Relaxed crystal structures

SrSeF6 (Fm-3m), relaxed in r2SCAN:
{"group": "Fm-3m", "cell": {"a": 8.705}, "sites": [["Sr", "4a", 0, 0, 0], ["Se", "4b", 0.5, 0.5, 0.5], ["F", "24e", 0.2773, 0, 0]]}

CdSiF6 (Fm-3m), relaxed in r2SCAN:
{"group": "Fm-3m", "cell": {"a": 7.806}, "sites": [["Cd", "4a", 0, 0, 0], ["Si", "4b", 0.5, 0.5, 0.5], ["F", "24e", 0.2835, 0, 0]]}
